Relaxed surfaces of ZnNi2Co2 (I4/mmm)

Miller indices refer to the conventional cell with roughly a = 2.5 Å, c = 17.5 Å. A slab's termination, or an adsorbate's site, needn't be the most stable one. Unless it was free, the lattice is the bulk crystal's, which may come from another functional.

A (001) slab (8 Co, 8 Ni and 4 Zn atoms), relaxed in RPBE:
20
Lattice="2.5847 0 0 0 5.1695 0 0 0 31.5731" pbc="T T F"
Zn 0 0 7.163
Ni 1.292 1.326 8.854
Ni 1.292 3.844 8.854
Co 0 0 10.536
Co 0 2.585 10.547
Co 1.292 1.29 12.242
Co 1.292 3.879 12.242
Ni 0 0 13.946
Ni 0 2.585 13.944
Zn 1.292 1.292 15.787
Zn 1.292 3.877 15.787
Ni 0 0 17.629
Ni 0 2.585 17.628
Co 1.292 1.294 19.331
Co 1.292 3.875 19.331
Co 0 0 21.026
Co 0 2.585 21.037
Ni 1.292 1.259 22.719
Ni 1.292 3.911 22.719
Zn 0 2.585 24.41

A (001) slab with C added as an adsorbate (1 C, 16 Co, 16 Ni and 8 Zn atoms, net moment 2 μB), relaxed in RPBE with the first 34 atoms held:
41
Lattice="5.1695 0 0 0 5.1695 0 0 0 31.5731" pbc="T T F"
Zn 0 0 5.913
Zn 2.585 0 5.913
Ni 1.292 1.326 7.604
Ni 3.877 1.326 7.604
Ni 1.292 3.844 7.604
Ni 3.877 3.844 7.604
Co 0 0 9.286
Co 2.585 0 9.286
Co 0 2.585 9.297
Co 2.585 2.585 9.297
Co 1.292 1.29 10.992
Co 3.877 1.29 10.992
Co 1.292 3.879 10.992
Co 3.877 3.879 10.992
Ni 0 0 12.696
Ni 2.585 0 12.696
Ni 0 2.585 12.694
Ni 2.585 2.585 12.694
Zn 1.292 1.292 14.537
Zn 3.877 1.292 14.537
Zn 1.292 3.877 14.537
Zn 3.877 3.877 14.537
Ni 0 0 16.379
Ni 2.585 0 16.379
Ni 0 2.585 16.378
Ni 2.585 2.585 16.378
Co 1.292 1.294 18.081
Co 3.877 1.294 18.081
Co 1.292 3.875 18.081
Co 3.877 3.875 18.081
Co 0 0 19.776
Co 2.585 0 19.776
Co 0 2.585 19.787
Co 2.585 2.585 19.787
Ni 1.259 1.305 21.607
Ni 3.911 1.305 21.607
Ni 1.259 3.865 21.607
Ni 3.911 3.865 21.607
C 2.585 0 21.673
Zn 0 2.585 23.384
Zn 2.585 2.585 23.361

A (001) slab with O added as an adsorbate (16 Co, 16 Ni, 1 O and 8 Zn atoms, net moment 0.3 μB), relaxed in RPBE with the first 34 atoms held:
41
Lattice="5.1695 0 0 0 5.1695 0 0 0 31.5731" pbc="T T F"
Zn 0 0 5.913
Zn 2.585 0 5.913
Ni 1.292 1.326 7.604
Ni 3.877 1.326 7.604
Ni 1.292 3.844 7.604
Ni 3.877 3.844 7.604
Co 0 0 9.286
Co 2.585 0 9.286
Co 0 2.585 9.297
Co 2.585 2.585 9.297
Co 1.292 1.29 10.992
Co 3.877 1.29 10.992
Co 1.292 3.879 10.992
Co 3.877 3.879 10.992
Ni 0 0 12.696
Ni 2.585 0 12.696
Ni 0 2.585 12.694
Ni 2.585 2.585 12.694
Zn 1.292 1.292 14.537
Zn 3.877 1.292 14.537
Zn 1.292 3.877 14.537
Zn 3.877 3.877 14.537
Ni 0 0 16.379
Ni 2.585 0 16.379
Ni 0 2.585 16.378
Ni 2.585 2.585 16.378
Co 1.292 1.294 18.081
Co 3.877 1.294 18.081
Co 1.292 3.875 18.081
Co 3.877 3.875 18.081
Co 0 0 19.776
Co 2.585 0 19.776
Co 0 2.585 19.787
Co 2.585 2.585 19.787
Ni 1.292 1.284 21.396
Ni 3.877 3.885 21.411
Ni 3.877 1.255 21.481
Ni 1.292 3.959 21.59
Zn 2.664 2.429 23.233
Zn 5.09 2.429 23.233
O 1.292 3.663 23.659

A (001) slab with O added as an adsorbate (16 Co, 16 Ni, 1 O and 8 Zn atoms, net moment 0.2 μB), relaxed in RPBE with the first 34 atoms held:
41
Lattice="5.1695 0 0 0 5.1695 0 0 0 31.5731" pbc="T T F"
Zn 0 0 5.913
Zn 2.585 0 5.913
Ni 1.292 1.326 7.604
Ni 3.877 1.326 7.604
Ni 1.292 3.844 7.604
Ni 3.877 3.844 7.604
Co 0 0 9.286
Co 2.585 0 9.286
Co 0 2.585 9.297
Co 2.585 2.585 9.297
Co 1.292 1.29 10.992
Co 3.877 1.29 10.992
Co 1.292 3.879 10.992
Co 3.877 3.879 10.992
Ni 0 0 12.696
Ni 2.585 0 12.696
Ni 0 2.585 12.694
Ni 2.585 2.585 12.694
Zn 1.292 1.292 14.537
Zn 3.877 1.292 14.537
Zn 1.292 3.877 14.537
Zn 3.877 3.877 14.537
Ni 0 0 16.379
Ni 2.585 0 16.379
Ni 0 2.585 16.378
Ni 2.585 2.585 16.378
Co 1.292 1.294 18.081
Co 3.877 1.294 18.081
Co 1.292 3.875 18.081
Co 3.877 3.875 18.081
Co 0 0 19.776
Co 2.585 0 19.776
Co 0 2.585 19.787
Co 2.585 2.585 19.787
Ni 1.292 1.278 21.424
Ni 1.292 3.896 21.429
Ni 3.877 1.3 21.489
Ni 3.877 3.874 21.477
Zn 2.636 2.581 23.305
Zn 5.118 2.581 23.305
O 1.292 2.641 24.54
